Relaxed crystal structures

Na2Sn(BO3)2 (R-3), relaxed in r2SCAN:
{"group": "R-3", "cell": {"a": 4.972, "c": 16.571}, "sites": [["Na", "6c", 0, 0, 0.1933], ["Sn", "3a", 0, 0, 0], ["B", "6c", 0, 0, 0.4056], ["O", "18f", 0.0313, 0.4239, 0.2581]]}
